Relaxed crystal structures

HfPdAs (P-62m), relaxed in r2SCAN:
{"group": "P-62m", "cell": {"a": 6.691, "c": 3.927}, "sites": [["Hf", "3f", 0.4026, 0, 0], ["Pd", "3g", 0.7342, 0, 0.5], ["As", "1a", 0, 0, 0], ["As", "2d", "1/3", "2/3", 0.5]]}
